Relaxed point defects in ZnMnSiO4 (R-3)

Each is one defect in a periodic cell, named by the atoms that it adds and removes. Nearby atoms may have rearranged, and its site needn't be the most stable one. Unless it was free, the lattice is the bulk crystal's, which may come from another functional.

One O vacancy (Mn12O47Si12Zn12), relaxed in r2SCAN+U:
83
Lattice="7.0444 -4.0671 6.3352 -7.0444 -4.0671 6.3352 0 0 -19.0057" pbc="T T T"
O 2.253 -1.352 -16.544
Zn -1.691 -2.355 -15.027
Zn 1.189 -2.637 -13.521
O -2.109 -1.563 -13.282
O -2.258 -3.893 -11.964
O 0.019 -2.582 -11.986
Si -1.606 -2.397 -11.954
Mn -4.241 -4.368 -11.881
O 4.692 -3.089 -11.586
O -1.97 -1.595 -10.584
Mn 1.225 -2.43 -10.35
O 4.818 -5.338 -10.204
O 2.56 -3.975 -10.236
Si 4.19 -3.828 -10.225
O -0.266 -5.536 -10.089
O 4.657 -2.986 -8.891
Si -1.251 -5.554 -8.77
O -2.233 -4.251 -8.799
Zn -4.187 -4.348 -8.719
Mn -1.61 -2.322 -8.71
O 0.419 -2.488 -8.466
O -0.404 -5.6 -7.377
Zn 4.181 -3.798 -7.164
Mn 1.613 -5.856 -7.098
O 2.235 -3.912 -7.07
Si 1.282 -2.588 -7.087
O -4.699 -5.095 -6.962
O -2.105 -1.261 -7.046
O 0.308 -2.62 -5.756
Si -4.304 -4.052 -5.74
O -2.668 -3.963 -5.64
O 4.845 -2.819 -5.64
Mn -1.251 -5.452 -5.506
Zn -1.631 -2.301 -5.506
O 1.99 -6.582 -5.223
O -4.901 -4.639 -4.317
Mn 4.244 -3.818 -3.963
Zn 1.215 -2.641 -4.007
Si 1.607 -5.769 -3.857
O -0.017 -5.552 -3.871
O 2.27 -4.274 -3.876
O -2.119 -1.558 -3.762
O 2.087 -6.595 -2.519
O 0.025 -2.573 -2.486
Mn -4.209 -4.329 -2.385
O -2.231 -3.899 -2.446
Si -1.596 -2.392 -2.44
Zn -1.113 -5.517 -2.287
O 4.639 -3.114 -2.085
O -1.976 -1.597 -1.071
Mn 1.217 -2.691 -0.829
O -4.78 -5.346 -0.71
O 2.588 -4.182 -0.678
Si 4.191 -3.878 -0.718
Zn 1.834 -6.045 -0.559
O -0.197 -5.569 -0.558
O 4.633 -3.008 0.612
Si -1.211 -5.585 0.737
O -2.177 -4.268 0.734
Zn -4.135 -4.346 0.818
Mn -1.622 -2.312 0.807
O 0.392 -2.555 1.048
O -0.338 -5.694 2.115
Mn 1.667 -5.937 2.295
O 2.211 -3.981 2.43
Zn 4.157 -3.789 2.352
Si 1.258 -2.65 2.423
O -4.65 -5.12 2.546
O 0.273 -2.658 3.744
Si -4.196 -4.283 3.89
O -2.571 -4.093 3.876
O 4.831 -2.809 3.867
Mn -1.174 -5.566 3.988
O 2.005 -6.543 4.225
O -4.701 -5.037 5.244
Si 1.638 -5.752 5.604
O 2.279 -4.251 5.605
Mn 4.264 -3.805 5.552
O 0.011 -5.587 5.651
O 2.164 -6.568 6.938
Zn -1.177 -5.518 7.176
Zn 1.708 -5.746 8.686
O 2.204 -6.844 10.209
